Relaxed crystal structures

Ca2YAlO5 (Ima2), relaxed in r2SCAN:
{"group": "Ima2", "cell": {"a": 5.068, "b": 5.071, "c": 16.814}, "sites": [["Al", "4b", 0.25, 0.2506, 0], ["Ca", "4b", 0.25, 0.7499, 0.1012], ["Ca", "4b", 0.25, 0.2493, 0.2449], ["Y", "4b", 0.25, 0.7454, 0.3947], ["O", "4a", 0, 0, -0.0076], ["O", "4a", 0, 0.5, 0.988], ["O", "4b", 0.25, 0.2574, 0.1125], ["O", "4b", 0.25, 0.7543, 0.254], ["O", "4b", 0.25, 0.262, 0.3759]]}

CaYAlO4 (P4/nmm), relaxed in r2SCAN:
{"group": "P4/nmm", "origin": 2, "cell": {"a": 3.619, "c": 12.048}, "sites": [["Y", "2c", 0.25, 0.25, 0.8884], ["Ca", "2c", 0.25, 0.25, 0.6009], ["Al", "2c", 0.25, 0.25, 0.2591], ["O", "4f", 0.75, 0.25, 0.2398], ["O", "2c", 0.25, 0.25, 0.073], ["O", "2c", 0.25, 0.25, 0.4128]]}

CaYAlO4 (C2/m), relaxed in r2SCAN:
{"group": "C2/m", "cell": {"a": 12.36, "b": 3.641, "c": 7.321, "beta": 107.57}, "sites": [["Al", "2a", 0, 0, 0], ["Al", "2c", 0, 0, 0.5], ["Y", "4i", 0.359, 0, 0.1795], ["Ca", "4i", 0.3574, 0, 0.6778], ["O", "2b", 0, 0.5, 0], ["O", "2d", 0, 0.5, 0.5], ["O", "4i", 0.0074, 0, 0.2529], ["O", "4i", 0.1694, 0, 0.0614], ["O", "4i", 0.1671, 0, 0.6108]]}

CaLuAlO4 (C2/m), relaxed in r2SCAN:
{"group": "C2/m", "cell": {"a": 12.237, "b": 3.61, "c": 7.267, "beta": 106.85}, "sites": [["Al", "4i", -0.0014, 0, 0.7488], ["Lu", "4i", 0.3579, 0, 0.9302], ["Ca", "4i", 0.642, 0, 0.571], ["O", "2a", 0, 0, 0], ["O", "2c", 0, 0, 0.5], ["O", "4i", 0.503, 0, 0.7625], ["O", "4i", 0.1722, 0, 0.8549], ["O", "4i", 0.8329, 0, 0.6879]]}

CaLuAlO4 (C2/m), relaxed in r2SCAN:
{"group": "C2/m", "cell": {"a": 12.261, "b": 3.614, "c": 7.288, "beta": 107.87}, "sites": [["Al", "2a", 0, 0, 0], ["Al", "2c", 0, 0, 0.5], ["Lu", "4i", 0.3584, 0, 0.178], ["Ca", "4i", 0.3575, 0, 0.6786], ["O", "2b", 0, 0.5, 0], ["O", "2d", 0, 0.5, 0.5], ["O", "4i", 0.0089, 0, 0.2533], ["O", "4i", 0.1709, 0, 0.0582], ["O", "4i", 0.1674, 0, 0.6175]]}

CaYAlO4 (I4mm), relaxed in HSE06:
{"group": "I4mm", "cell": {"a": 3.637, "c": 11.774}, "sites": [["Y", "2a", 0, 0, 0.359], ["Ca", "2a", 0, 0, 0.6436], ["Al", "2a", 0, 0, 0.0053], ["O", "4b", 0, 0.5, 0.9943], ["O", "2a", 0, 0, 0.1702], ["O", "2a", 0, 0, 0.8326]]}

CaLuAlO4 (P4/nmm), relaxed in r2SCAN:
{"group": "P4/nmm", "origin": 2, "cell": {"a": 3.609, "c": 11.861}, "sites": [["Lu", "2c", 0.25, 0.25, 0.8896], ["Ca", "2c", 0.25, 0.25, 0.602], ["Al", "2c", 0.25, 0.25, 0.2538], ["O", "4f", 0.75, 0.25, 0.2353], ["O", "2c", 0.25, 0.25, 0.0713], ["O", "2c", 0.25, 0.25, 0.411]]}
